Relaxed point defects in Tl3In5S8 (Cc)

Each is one defect in a periodic cell, named by the atoms that it adds and removes. Nearby atoms may have rearranged, and its site needn't be the most stable one. Unless it was free, the lattice is the bulk crystal's, which may come from another functional.

One interstitial S atom (In20S33Tl12, charge +1, atomic moments summing to 0.7 μB), loosely relaxed in r2SCAN:
65
Lattice="11.0072 0 -0.0423 0 11.0684 0 -3.0852 0 14.8925" pbc="T T T"
S 10.419 3.497 0.671
S 2.273 0.831 0.767
S 7.704 6.343 0.769
S 4.964 9.183 0.766
Tl 7.247 0.301 1.579
Tl 4.568 3.134 1.693
Tl 1.821 5.928 1.706
Tl 10.031 8.604 1.678
In 0.644 1.995 2.201
In 8.812 4.639 2.17
In 6.102 7.521 2.23
In 3.284 10.218 2.259
S 7.462 3.024 3.439
S 1.876 8.606 3.443
S 4.741 5.924 3.515
S 10.097 6.077 3.706
S 7.528 8.943 3.732
S -0.435 0.396 3.775
S 2.091 3.343 3.78
S 4.297 0.563 4.059
In 8.953 1.802 4.998
In 3.373 7.37 5.001
In 0.541 4.716 5.166
In 6.008 10.243 5.184
In 1.76 1.17 5.609
Tl 5.259 3.182 5.646
In 7.187 6.537 5.728
Tl -0.434 8.572 5.653
S 7.307 0.783 6.539
S -0.479 2.966 6.582
S 1.783 6.304 6.559
S 4.986 8.454 6.555
S 1.713 10.028 7.242
S 3.263 2.017 8.209
S 8.842 7.441 8.185
S 6.172 4.77 8.269
S 0.197 10.808 8.411
Tl 8.498 2.462 9.101
Tl 0.333 5.051 9.234
Tl 3.189 7.829 9.163
Tl 5.689 10.634 9.162
In 4.523 3.576 9.635
In -1.066 9.009 9.73
In 7.345 6.303 9.807
In 1.837 0.986 9.932
S 8.538 10.611 10.899
S 3.13 5.095 10.978
S 5.994 2.189 11.119
S 0.536 7.739 11.104
S 5.834 7.754 11.108
S 0.301 2.36 11.246
S 3.104 10.416 11.266
S -2.347 4.866 11.402
In 7.318 9.129 12.507
In 4.554 0.817 12.62
In 1.878 3.673 12.603
In -0.891 6.38 12.669
Tl -2.365 1.926 13.076
In 5.764 4.604 13.086
Tl 3.184 7.52 13.107
In 0.195 10.128 13.193
S 3.464 2.484 14.075
S 0.769 5.27 14.117
S -2.039 8.067 14.065
S 6.093 10.609 14.057

One interstitial S atom (In20S33Tl12, charge -1, atomic moments summing to 0.6 μB), loosely relaxed in r2SCAN:
65
Lattice="11.0072 0 -0.0423 0 11.0684 0 -3.0852 0 14.8925" pbc="T T T"
S 5.041 9.2 0.642
S 2.347 0.941 0.733
S 10.601 3.622 0.817
S 7.723 6.291 0.776
Tl 7.407 0.398 1.739
Tl 4.576 3.182 1.707
Tl 1.777 6.063 1.704
Tl 9.965 8.653 1.692
In 3.425 10.288 2.15
In 6.156 7.608 2.178
In 0.768 2.005 2.299
In 8.919 4.71 2.274
S 4.575 6.089 3.286
S -0.698 0.403 3.408
S 1.903 8.853 3.432
S 7.496 3.089 3.49
S 4.68 0.639 3.769
S 10.216 6.203 3.761
S 7.491 8.913 3.813
S 2.13 3.2 4.075
In 3.355 7.515 4.928
In 9.072 1.803 4.983
In 0.552 4.756 5.273
Tl 5.329 3.94 5.439
In 6.122 10.497 5.463
Tl -0.524 9.062 5.557
In 7.167 6.756 5.729
In 2.919 1.257 5.898
S 8.315 0.019 6.509
S 4.942 8.555 6.526
S -0.929 3.361 6.625
S 2.008 6.245 6.558
S 5.168 1.284 7.079
S 8.542 7.551 8.207
S 2.299 2.645 8.319
S 5.902 4.845 8.323
S 0.637 10.189 8.287
Tl 7.951 2.286 8.665
Tl 2.893 7.858 9.076
Tl 0.238 4.726 9.293
Tl 5.83 10.284 9.263
In 4.306 3.435 9.542
In -1.054 9.01 9.63
In 1.549 0.808 9.826
In 7.213 6.259 9.851
S 5.794 2.067 10.987
S 8.603 10.526 11.009
S 0.397 7.65 11.137
S 3.111 4.968 11.153
S 3.062 10.414 11.153
S 8.558 4.779 11.312
S 5.746 7.601 11.329
S 0.125 2.122 11.378
In 4.435 0.761 12.609
In 1.731 3.513 12.624
In 7.29 9.067 12.554
In -1.032 6.297 12.656
In 5.533 4.618 13.04
Tl -2.632 2.011 13.102
Tl 2.932 7.482 13.085
In 0.067 10.165 13.063
S 6.06 10.624 14.024
S 3.342 2.37 14.122
S 0.588 5.125 14.109
S -2.102 7.977 14.13

Tl in place of one In atom (In19S32Tl13, charge +2), loosely relaxed in r2SCAN:
64
Lattice="11.0072 0 -0.0423 0 11.0684 0 -3.0852 0 14.8925" pbc="T T T"
S 10.475 3.506 0.698
S 2.282 0.75 0.793
S 7.759 6.43 0.906
S 5.17 8.968 0.999
Tl 7.441 0.544 1.629
Tl 4.494 3.072 1.558
Tl 1.632 5.781 1.621
Tl 10.066 8.707 1.578
In 8.9 4.677 2.212
In 3.435 10.187 2.243
In 0.65 1.923 2.254
In 6.327 7.5 2.578
S 7.365 3.189 3.397
S 1.993 8.585 3.424
S 10.228 0.354 3.48
S 4.759 0.621 3.703
S 2.129 3.313 3.749
S 10.217 6.119 3.728
S 5.228 6.043 4.341
S 7.651 8.632 4.448
Tl 8.893 1.933 4.996
In 3.307 7.451 5.133
In 0.631 4.694 5.165
In 6.084 10.404 5.258
Tl 5.041 3.038 5.635
Tl -0.271 8.671 5.607
In 1.637 0.976 5.766
In 6.584 7.111 6.357
S -0.43 2.988 6.605
S 7.267 0.916 6.683
S 1.81 6.276 6.658
S 4.748 8.826 6.725
S 8.607 7.412 8.018
S 3.255 1.955 8.117
S 6.035 5.053 8.067
S 0.563 10.358 8.188
Tl 8.702 2.297 9.21
Tl 0.309 4.944 9.187
Tl 5.722 10.744 9.241
Tl 2.953 7.921 9.332
In 4.413 3.635 9.472
In -1.109 9.126 9.477
In 1.799 0.767 9.763
In 7.269 6.301 9.838
S 3.022 5.098 10.859
S 0.287 7.684 10.949
S 8.58 10.588 10.884
S 5.951 2.376 11.002
S 0.305 2.169 11.141
S 5.769 7.758 11.112
S 8.551 4.802 11.292
S 3.151 10.418 11.287
In 4.573 0.915 12.539
In 1.814 3.596 12.466
In 7.288 9.127 12.466
In -1.017 6.341 12.601
In 5.685 4.655 13.048
In 0.123 10.08 13.004
Tl -2.433 1.92 13.164
Tl 2.978 7.418 13.321
S 6.234 10.803 13.936
S 3.437 2.535 14.009
S 0.646 5.159 13.983
S -2.109 8.026 14.042

Tl in place of one In atom (In19S32Tl13, charge -2), relaxed in r2SCAN:
64
Lattice="11.0072 0 -0.0423 0 11.0684 0 -3.0852 0 14.8925" pbc="T T T"
S 10.479 3.658 0.685
S 7.88 6.656 0.728
S 4.827 9.168 0.735
S 2.004 0.704 0.944
Tl 4.301 3.201 1.45
Tl 7.349 0.664 1.817
Tl 1.579 6.055 1.854
Tl 10.059 9.081 1.85
In 8.773 4.789 2.117
In 6.086 7.574 2.147
In 0.461 2.028 2.356
In 3.36 10.306 2.392
S 6.937 3.386 2.806
S 4.515 6.073 3.333
S 9.864 0.736 3.592
S 1.815 8.893 3.688
S 2.01 3.38 3.789
S 7.533 8.755 3.825
S 4.791 0.633 3.887
S 10.02 6.022 3.934
In 3.318 7.473 5.027
Tl 5.069 3.643 5.191
In 6.123 10.201 5.311
In 0.543 4.652 5.357
Tl 8.348 2.576 5.455
In 7.343 6.482 5.661
Tl -0.901 9.539 5.691
In 1.659 1.124 5.885
S 2.067 6.112 6.634
S 4.944 8.45 6.6
S 7.672 0.1 6.914
S -0.138 2.999 7.023
S 3.477 1.734 8.241
S 6.285 4.585 8.244
S 8.899 7.329 8.161
S 0.698 10.227 8.308
Tl 8.585 2.231 9.071
Tl 2.995 7.915 9.092
Tl 5.82 10.455 9.133
Tl 0.348 4.985 9.196
In 4.621 3.424 9.609
In -0.979 9.001 9.633
In 1.869 0.731 9.831
In 7.387 6.182 9.764
S 3.198 5.011 10.849
S 8.544 10.504 10.849
S 0.358 2.241 11.064
S 5.866 7.617 11.087
S 6.05 2.138 11.21
S 0.497 7.814 11.257
S -2.338 4.773 11.412
S 3.021 10.333 11.487
In 1.885 3.606 12.433
In 7.324 9.037 12.473
In 4.554 0.768 12.654
In -0.934 6.343 12.658
Tl 3.216 7.419 13.043
Tl -2.327 1.766 13.144
In 5.774 4.55 13.1
In 0.175 10.09 13.214
S 3.424 2.492 14.006
S 0.772 5.177 13.989
S 6.19 10.595 14.011
S -2.096 7.979 14.085

Tl in place of one In atom (In19S32Tl13, charge +1, atomic moments summing to 0.7 μB), loosely relaxed in r2SCAN:
64
Lattice="11.0072 0 -0.0423 0 11.0684 0 -3.0852 0 14.8925" pbc="T T T"
S 10.475 3.58 0.712
S 2.264 0.827 0.785
S 7.746 6.431 0.827
S 5.042 9.054 0.843
Tl 10.043 8.706 1.649
Tl 7.39 0.491 1.686
Tl 4.53 3.159 1.654
Tl 1.669 5.842 1.685
In 8.86 4.72 2.21
In 3.384 10.242 2.228
In 0.637 1.98 2.254
In 6.207 7.543 2.379
S 7.363 3.203 3.413
S 10.239 0.396 3.479
S 1.924 8.696 3.454
S 4.697 0.643 3.731
S 2.103 3.336 3.781
S 10.162 6.134 3.765
S 5.011 6.021 3.96
S 7.618 8.75 4.113
Tl 8.896 1.935 5.01
In 3.312 7.467 5.057
In 0.602 4.714 5.186
In 6.071 10.359 5.208
Tl 5.073 3.095 5.669
Tl -0.353 8.645 5.684
In 1.654 0.961 5.79
In 6.784 6.898 6.027
S 7.247 0.885 6.644
S -0.458 3.02 6.64
S 1.793 6.338 6.618
S 4.869 8.68 6.632
S 6.015 4.949 8.149
S 8.689 7.513 8.095
S 3.309 1.909 8.182
S 0.609 10.321 8.251
Tl 8.648 2.304 9.224
Tl 0.288 5.004 9.217
Tl 5.737 10.676 9.233
Tl 3.03 7.886 9.285
In 4.477 3.58 9.554
In -1.035 9.085 9.584
In 1.816 0.755 9.804
In 7.283 6.331 9.773
S 3.041 5.049 10.911
S 8.618 10.581 10.949
S 0.309 2.183 11.139
S 5.976 2.28 11.088
S 0.404 7.695 11.08
S 5.789 7.747 11.13
S 8.582 4.84 11.266
S 3.153 10.386 11.328
In 1.809 3.571 12.514
In 7.3 9.116 12.498
In 4.57 0.859 12.611
In -0.991 6.333 12.634
In 5.705 4.647 13.049
In 0.134 10.098 13.077
Tl -2.436 1.933 13.16
Tl 2.998 7.416 13.206
S 0.635 5.122 14.036
S 6.222 10.745 14.011
S 3.426 2.497 14.056
S -2.109 7.998 14.075

Tl in place of one In atom (In19S32Tl13, charge -1, atomic moments summing to 0.7 μB), loosely relaxed in r2SCAN:
64
Lattice="11.0072 0 -0.0423 0 11.0684 0 -3.0852 0 14.8925" pbc="T T T"
S 10.478 3.695 0.729
S 7.797 6.527 0.742
S 4.864 9.198 0.755
S 2.187 0.83 0.879
Tl 4.431 3.175 1.578
Tl 10.054 8.846 1.731
Tl 7.319 0.567 1.804
Tl 1.716 6.033 1.784
In 8.836 4.821 2.228
In 6.064 7.564 2.16
In 0.53 2.016 2.275
In 3.368 10.334 2.386
S 7.114 3.377 3.201
S 10.03 0.524 3.437
S 4.556 6.06 3.407
S 1.833 8.865 3.639
S 2.001 3.365 3.794
S 7.51 8.817 3.786
S 4.693 0.689 3.948
S 10.096 6.168 3.929
In 3.333 7.505 5.039
Tl 8.668 2.194 5.204
In 0.575 4.738 5.306
In 6.083 10.237 5.276
Tl 4.768 3.697 5.465
Tl -0.822 9.342 5.629
In 7.275 6.53 5.685
In 1.658 1.113 5.852
S 2.18 6.039 6.639
S 4.93 8.518 6.621
S 7.703 0.184 6.809
S -0.264 3.06 6.894
S 3.41 1.804 8.222
S 8.888 7.362 8.174
S 6.218 4.627 8.252
S 0.681 10.23 8.312
Tl 8.505 2.319 9.055
Tl 2.966 7.935 9.097
Tl 0.31 5.021 9.197
Tl 5.768 10.529 9.152
In 4.559 3.462 9.636
In -0.982 9.014 9.662
In 1.839 0.742 9.83
In 7.344 6.234 9.761
S 3.121 5.018 10.888
S 8.528 10.525 10.853
S 0.332 2.25 11.072
S 5.824 7.684 11.062
S 6.009 2.144 11.189
S 0.488 7.758 11.237
S 8.645 4.785 11.321
S 3.055 10.344 11.433
In 1.845 3.588 12.49
In 7.303 9.062 12.473
In 4.546 0.773 12.672
In -0.953 6.313 12.659
Tl 3.187 7.408 13.017
Tl -2.308 1.804 13.073
In 5.765 4.526 13.134
In 0.199 10.064 13.209
S 3.412 2.481 14.049
S 0.714 5.147 14.045
S 6.187 10.619 14.038
S -2.115 7.97 14.066

Tl in place of one S atom (In20S31Tl13, charge +1), loosely relaxed in r2SCAN:
64
Lattice="11.0072 0 -0.0423 0 11.0684 0 -3.0852 0 14.8925" pbc="T T T"
S 2.274 0.723 0.718
S 10.413 3.591 0.727
S 5.036 9.041 0.759
Tl 4.264 3.008 1.306
S 7.133 5.363 1.356
Tl 7.301 0.18 1.615
Tl 1.69 5.965 1.712
Tl 10.334 8.798 1.771
In 0.65 1.935 2.125
In 6.053 7.374 2.283
In 3.489 10.278 2.27
In 9.026 4.405 2.676
S 10.269 0.435 3.428
S 4.313 6.149 3.529
S 4.779 0.739 3.749
S 2.02 3.398 3.66
S 7.588 8.77 3.682
S 1.874 9.11 3.73
S 10.199 6.305 3.791
Tl 6.048 3.816 4.004
In 8.997 2.246 4.69
In 3.297 7.705 5.143
In 6.202 10.34 5.081
In 0.572 4.82 5.174
In 1.694 0.974 5.624
Tl -0.901 9.272 5.695
In 7.168 6.646 5.838
S 7.822 0.661 6.284
Tl 3.865 3.98 6.331
S -0.455 3.082 6.573
S 5.102 8.659 6.569
S 1.988 6.23 6.67
S 8.809 7.46 8.116
S 0.734 10.219 8.238
S 6.151 4.703 8.3
S 3.518 1.87 8.385
Tl 8.472 2.387 8.892
Tl 3.04 7.947 9.146
Tl 5.893 10.62 9.15
Tl 0.231 5.01 9.182
In -0.927 9.032 9.629
In 1.851 0.715 9.807
In 7.324 6.311 9.771
In 4.652 3.507 9.868
S 3.086 5.075 10.93
S 8.689 10.592 10.901
S 0.326 2.212 11.02
S 5.861 7.846 11
S 0.545 7.671 11.127
S 8.66 4.836 11.237
S 3.199 10.296 11.287
S 6.122 2.203 11.358
In 1.825 3.553 12.435
In 7.4 9.125 12.455
In 4.608 0.708 12.63
In -0.932 6.315 12.608
Tl -2.204 2.092 12.972
Tl 3.497 7.374 13.045
In 0.247 10.01 13.126
In 5.485 4.465 13.569
S 3.372 2.373 13.997
S 0.597 4.999 14.025
S -2.01 8.021 14.019
S 6.086 10.449 14.072

Tl in place of one S atom (In20S31Tl13, charge +3), loosely relaxed in r2SCAN:
64
Lattice="11.0072 0 -0.0423 0 11.0684 0 -3.0852 0 14.8925" pbc="T T T"
S 10.388 3.491 0.631
S 4.768 9.035 0.802
S 2.049 0.826 0.927
S 7.715 6.317 0.86
In 10.565 1.074 0.982
Tl 4.654 3.326 1.539
Tl 6.825 0.273 1.67
Tl 1.902 6.164 1.742
Tl 9.906 8.472 1.74
In 8.821 4.588 2.234
In 6.038 7.46 2.257
In 3.178 10.159 2.341
S -0.662 0.516 3.442
Tl 1.639 2.453 3.365
S 7.292 3.195 3.525
S 4.609 5.922 3.567
S -0.72 6.038 3.704
S 1.731 8.687 3.654
S 7.441 8.955 3.7
S 4.486 0.683 3.77
In 8.835 1.865 4.874
In 3.299 7.431 5.077
In 5.944 10.331 5.169
In 0.333 4.92 5.521
Tl 4.977 3.537 5.686
Tl -1.018 9.212 5.678
In 7.071 6.678 5.885
In 1.762 0.915 6.275
S 7.616 0.483 6.512
S -0.555 2.927 6.538
S 2.252 5.808 6.645
S 4.866 8.619 6.582
S 8.851 7.594 8.201
S 3.501 1.853 8.319
S 6.251 4.803 8.313
S 0.805 10.325 8.366
Tl 8.46 2.462 8.972
Tl 3.099 7.961 9.223
Tl 0.352 5.098 9.33
Tl 5.895 10.575 9.294
In 4.621 3.584 9.71
In -0.932 9.148 9.716
In 7.396 6.411 9.838
In 1.981 0.763 9.963
S 3.141 5.162 10.872
S 8.676 10.714 10.985
S 0.485 2.367 11.083
S 0.57 7.833 11.207
S 5.937 7.888 11.191
S 6.121 2.289 11.255
S -2.271 4.956 11.403
S 3.279 10.423 11.531
In 1.964 3.725 12.528
In 7.494 9.215 12.568
In 4.648 0.984 12.736
In -0.856 6.466 12.723
Tl -1.902 2.208 12.846
In 5.899 4.716 13.144
Tl 3.284 7.457 13.111
In 0.306 10.172 13.228
S 3.529 2.665 14.131
S 0.76 5.206 14.089
S -1.97 8.126 14.188
S 6.164 10.667 14.245

Tl in place of one S atom (In20S31Tl13, charge -1), relaxed in r2SCAN:
64
Lattice="11.0072 0 -0.0423 0 11.0684 0 -3.0852 0 14.8925" pbc="T T T"
S 10.427 3.589 0.619
S 7.82 6.509 0.679
S 5.065 9.383 0.713
S 2.347 0.976 0.853
Tl 4.448 3.321 1.613
Tl 1.496 5.929 1.741
Tl 10.078 8.625 1.673
Tl 7.501 0.499 1.84
In 6.125 7.609 2.079
In 0.548 2.01 2.21
In 8.486 4.442 2.164
In 3.545 10.477 2.341
S 4.522 6.183 3.297
S -0.723 0.454 3.614
S 1.92 9.123 3.607
S 1.958 3.483 3.67
S 7.576 8.824 3.747
S 9.913 6.063 3.791
S 4.952 0.795 3.903
Tl 6.566 3.648 4.269
In 3.314 7.606 4.93
In 8.806 1.984 5.163
In 0.412 4.745 5.203
In 6.225 10.27 5.293
In 7.173 6.578 5.649
Tl -0.696 8.898 5.562
In 1.58 0.92 5.69
Tl 3.935 3.815 6.067
S 1.892 6.297 6.496
S 4.969 8.532 6.541
S 7.946 0.084 6.793
S -0.318 2.973 6.755
S 8.825 7.352 8.097
S 3.434 1.792 8.331
S 6.151 4.634 8.271
S 0.707 10.224 8.254
Tl 8.546 2.292 9.043
Tl 2.992 7.94 9.104
Tl 5.907 10.51 9.142
Tl 0.298 4.959 9.186
In -0.998 9.003 9.56
In 7.326 6.232 9.744
In 1.817 0.704 9.844
In 4.595 3.433 9.757
S 8.591 10.534 10.828
S 3.088 5.002 10.908
S 5.842 7.727 11.037
S 0.321 2.2 11.113
S 0.478 7.72 11.12
S 6.059 2.09 11.234
S -2.344 4.797 11.32
S 3.047 10.324 11.461
In 7.342 9.092 12.446
In 1.826 3.569 12.513
In -0.945 6.337 12.614
In 4.547 0.752 12.69
Tl 3.243 7.404 13.051
In 0.233 10.118 13.141
Tl -2.343 1.9 13.159
In 5.733 4.543 13.216
S 0.647 5.114 14.049
S -2.089 7.99 14.034
S 3.434 2.485 14.06
S 6.182 10.58 14.054

Tl in place of one S atom (In20S31Tl13, charge -3), relaxed in r2SCAN:
64
Lattice="11.0072 0 -0.0423 0 11.0684 0 -3.0852 0 14.8925" pbc="T T T"
S 10.543 3.708 0.609
S 7.888 6.645 0.697
S 4.917 9.287 0.767
S 2.096 0.72 0.906
Tl 4.205 3.093 1.551
Tl 9.983 8.889 1.729
Tl 1.71 6.1 1.765
Tl 7.397 0.614 1.862
In 6.108 7.585 2.137
In 0.456 2.027 2.231
In 8.757 4.743 2.284
In 3.359 10.289 2.421
S 4.489 6.129 3.3
S 10.111 0.512 3.541
Tl 6.628 3.361 3.519
S 1.796 8.829 3.639
S 1.969 3.324 3.763
S 7.534 8.784 3.799
S -0.763 6.277 3.961
S 4.561 0.549 4.133
In 3.357 7.513 5.04
In 8.626 2.096 5.136
In 0.56 4.708 5.279
In 6.137 10.15 5.331
In 7.698 5.924 5.465
Tl -0.838 9.081 5.613
In 1.579 0.961 5.749
Tl 4.483 3.657 5.774
S 2.175 6.008 6.633
S 4.884 8.514 6.687
S 7.805 0.182 6.78
S -0.481 3.043 6.769
S 8.901 7.337 8.051
S 6.196 4.658 8.244
S 3.392 1.85 8.258
S 0.751 10.195 8.309
Tl 8.528 2.31 9.087
Tl 0.242 5.052 9.138
Tl 2.996 7.944 9.082
Tl 5.845 10.582 9.145
In -0.99 8.987 9.602
In 4.579 3.49 9.671
In 7.355 6.293 9.682
In 1.843 0.73 9.826
S 3.095 5.05 10.865
S 8.603 10.584 10.853
S 5.866 7.765 11.009
S 0.326 2.231 11.078
S 6.031 2.147 11.189
S -2.329 4.853 11.289
S 0.532 7.821 11.252
S 3.067 10.368 11.468
In 1.827 3.624 12.454
In 7.343 9.147 12.451
In -0.942 6.376 12.62
In 4.556 0.813 12.68
Tl 3.278 7.459 13.009
Tl -2.323 2.004 13.132
In 0.212 10.132 13.17
In 5.67 4.586 13.33
S 3.421 2.547 14.02
S 0.661 5.138 14.013
S 6.167 10.632 14.046
S -2.13 7.989 14.054

Tl in place of one S atom (In20S31Tl13, charge +2, atomic moments summing to 0.6 μB), relaxed in r2SCAN:
64
Lattice="11.0072 0 -0.0423 0 11.0684 0 -3.0852 0 14.8925" pbc="T T T"
S 10.4 3.521 0.688
S 2.021 0.674 0.758
S 4.813 9.059 0.8
S 7.677 6.276 0.853
In 10.577 1.078 1.019
Tl 4.721 3.371 1.586
Tl 6.867 0.292 1.717
Tl 1.79 6.089 1.826
Tl 9.885 8.42 1.774
In 8.847 4.639 2.312
In 6.035 7.459 2.256
In 3.176 10.154 2.315
Tl 1.852 2.367 3.37
S -0.652 0.528 3.471
S 7.299 3.2 3.549
S 4.584 5.936 3.551
S 4.532 0.65 3.739
S 1.764 8.678 3.658
S 7.461 8.92 3.715
S 10.105 6.155 3.831
In 8.87 1.912 4.923
In 3.332 7.451 5.123
In 0.664 4.701 5.155
In 5.985 10.334 5.18
Tl -0.915 9.142 5.623
Tl 4.877 3.628 5.742
In 7.18 6.627 5.843
In 1.554 1.104 6.341
S 7.645 0.486 6.526
S -0.612 3.047 6.594
S 4.93 8.623 6.599
S 2.225 5.903 6.685
S 8.807 7.625 8.209
S 3.475 1.878 8.319
S 6.242 4.795 8.33
S 0.78 10.368 8.358
Tl 8.483 2.468 8.958
Tl 3.073 7.899 9.134
Tl 0.296 5.131 9.194
Tl 5.89 10.579 9.273
In 4.611 3.583 9.732
In -0.951 9.17 9.711
In 7.37 6.429 9.846
In 1.988 0.763 9.981
S 3.129 5.158 10.885
S 8.675 10.72 11.009
S 0.457 2.348 11.07
S 6.116 2.27 11.245
S 0.554 7.815 11.16
S 5.927 7.909 11.217
S -2.288 4.953 11.37
S 3.309 10.402 11.505
In 1.925 3.714 12.511
In 7.507 9.213 12.598
In 4.635 0.983 12.731
In -0.856 6.445 12.689
Tl -1.938 2.225 12.855
Tl 3.245 7.452 13.089
In 5.88 4.677 13.201
In 0.285 10.163 13.241
S 3.487 2.646 14.114
S 0.728 5.182 14.085
S -1.96 8.078 14.182
S 6.186 10.711 14.236

Tl in place of one S atom (In20S31Tl13, charge -2, atomic moments summing to 0.4 μB), loosely relaxed in r2SCAN:
64
Lattice="11.0072 0 -0.0423 0 11.0684 0 -3.0852 0 14.8925" pbc="T T T"
S 10.568 3.697 0.584
S 7.895 6.627 0.669
S 4.936 9.281 0.716
S 2.142 0.742 0.884
Tl 4.25 3.1 1.559
Tl 10.039 8.822 1.695
Tl 1.684 6.071 1.761
Tl 7.286 0.619 1.923
In 6.1 7.568 2.087
In 0.467 2.003 2.205
In 8.742 4.662 2.194
In 3.388 10.288 2.387
S 4.469 6.147 3.275
S 10.112 0.503 3.52
S 1.803 8.886 3.631
S 1.967 3.345 3.718
Tl 6.597 3.537 3.715
S 7.544 8.735 3.777
S 10.186 6.229 3.884
S 4.729 0.571 3.975
In 3.346 7.544 5.014
In 8.671 2.086 5.144
In 0.545 4.709 5.254
In 6.161 10.141 5.312
In 7.656 6.155 5.412
Tl -0.801 9.129 5.614
In 1.564 0.999 5.751
Tl 4.279 3.746 5.86
S 2.135 6.053 6.601
S 4.861 8.553 6.665
S 7.86 0.129 6.756
S -0.389 2.985 6.756
S 8.903 7.375 8.142
S 3.401 1.845 8.301
S 6.19 4.646 8.265
S 0.713 10.228 8.32
Tl 8.498 2.308 9.044
Tl 2.98 7.949 9.094
Tl 5.838 10.559 9.138
Tl 0.285 4.997 9.183
In -0.981 9.014 9.642
In 4.588 3.479 9.721
In 7.344 6.274 9.722
In 1.835 0.736 9.857
S 3.098 5.038 10.901
S 8.577 10.565 10.857
S 5.841 7.748 11.03
S 0.328 2.238 11.102
S 6.045 2.138 11.22
S 0.511 7.77 11.214
S 8.655 4.826 11.282
S 3.079 10.357 11.453
In 1.836 3.608 12.498
In 7.319 9.12 12.459
In -0.949 6.35 12.63
In 4.555 0.797 12.69
Tl 3.253 7.445 13.036
Tl -2.301 1.938 13.129
In 0.199 10.11 13.181
In 5.722 4.581 13.27
S 0.669 5.146 14.038
S -2.113 8.001 14.04
S 3.421 2.514 14.054
S 6.181 10.631 14.052

In in place of one Tl atom (In21S32Tl11, charge +2), loosely relaxed in r2SCAN:
64
Lattice="11.0072 0 -0.0423 0 11.0684 0 -3.0852 0 14.8925" pbc="T T T"
S 10.45 3.653 0.613
S 2.276 0.832 0.818
S 7.734 6.433 0.766
S 5.613 9.854 0.994
Tl 10.106 8.597 1.524
Tl 4.437 3.251 1.56
Tl 1.754 5.942 1.651
In 0.499 1.959 2.106
In 8.811 4.68 2.148
In 6.264 7.715 2.244
In 3.531 10.473 2.365
In 7.153 0.298 2.57
S 9.829 0.437 3.199
S 7.338 2.95 3.291
S 4.713 6.159 3.322
S 2.004 8.925 3.488
S 1.94 3.242 3.707
S 9.967 6.13 3.807
S 7.615 9.066 3.892
S 4.911 0.724 4.016
In 3.382 7.493 4.948
In 8.839 1.91 5.054
In 0.517 4.732 5.094
Tl -0.528 9.017 5.51
In 6.078 10.215 5.561
Tl 4.499 3.766 5.653
In 1.609 1.066 5.924
In 7.199 6.463 5.917
S 2.109 6.014 6.464
S -0.586 3.051 6.558
S 7.739 0.484 6.733
S 4.908 8.442 6.692
S 3.306 1.904 8.153
S 8.809 7.405 8.155
S 6.164 4.699 8.26
S 0.683 10.229 8.271
Tl 2.887 7.87 9.089
Tl 8.478 2.38 9.154
Tl 0.231 4.991 9.248
Tl 5.771 10.537 9.342
In 4.497 3.501 9.64
In -1.002 9.031 9.615
In 1.829 0.748 9.798
In 7.305 6.292 9.794
S 3.024 5.019 10.905
S 8.65 10.557 10.959
S 0.455 7.683 11.139
S 5.822 7.801 11.071
S 0.327 2.163 11.153
S 5.946 2.167 11.177
S 8.595 4.818 11.33
S 3.15 10.365 11.329
In 1.834 3.545 12.546
In 7.315 9.125 12.536
In 4.518 0.789 12.733
In -0.979 6.33 12.66
Tl 3.229 7.457 12.934
Tl -2.373 1.95 13.048
In 0.185 10.17 12.999
In 5.673 4.543 13.08
S 3.424 2.491 14.13
S 0.628 5.098 14.068
S -2.076 8.01 14.09
S 6.164 10.65 14.104

In in place of one Tl atom (In21S32Tl11, charge +1, atomic moments summing to 0.7 μB), relaxed in r2SCAN:
64
Lattice="11.0072 0 -0.0423 0 11.0684 0 -3.0852 0 14.8925" pbc="T T T"
S 10.471 3.696 0.723
S 2.245 0.853 0.812
S 7.764 6.389 0.798
S 5.173 9.406 0.801
Tl 4.491 3.219 1.61
Tl 10.079 8.628 1.561
Tl 1.745 5.959 1.726
In 7.134 0.251 2.186
In 0.547 1.993 2.191
In 6.132 7.574 2.188
In 8.856 4.746 2.296
In 3.399 10.338 2.299
S 9.993 0.482 3.353
S 4.667 6.062 3.434
S 7.35 3.182 3.5
S 1.909 8.87 3.576
S 7.565 9.025 3.7
S 4.876 0.687 3.786
S 2.022 3.298 3.758
S 10.097 6.212 3.89
In 8.854 1.96 5.047
In 3.363 7.489 5.01
In 0.583 4.743 5.187
In 6.097 10.266 5.343
Tl 4.702 3.628 5.575
Tl -0.68 9.128 5.557
In 1.623 1.096 5.886
In 7.209 6.58 5.863
S -0.52 3.02 6.603
S 2.186 5.99 6.578
S 4.955 8.544 6.619
S 7.694 0.489 6.661
S 3.313 1.915 8.187
S 8.823 7.42 8.17
S 6.168 4.717 8.253
S 0.668 10.254 8.279
Tl 8.465 2.391 9.117
Tl 2.93 7.91 9.103
Tl 0.275 5.004 9.238
Tl 5.754 10.565 9.258
In 4.515 3.517 9.644
In -1.001 9.055 9.642
In 1.818 0.765 9.812
In 7.31 6.293 9.797
S 3.06 5.025 10.934
S 8.575 10.576 10.905
S 0.32 2.226 11.116
S 0.475 7.703 11.142
S 5.815 7.776 11.08
S 5.958 2.156 11.165
S 8.63 4.819 11.304
S 3.135 10.367 11.333
In 1.829 3.557 12.55
In 7.32 9.117 12.51
In 4.54 0.775 12.706
In -0.95 6.321 12.651
Tl -2.364 1.944 13.044
Tl 3.19 7.469 12.995
In 0.198 10.121 13.116
In 5.66 4.525 13.17
S 3.406 2.445 14.117
S 0.669 5.127 14.078
S -2.06 8.011 14.064
S 6.154 10.62 14.101
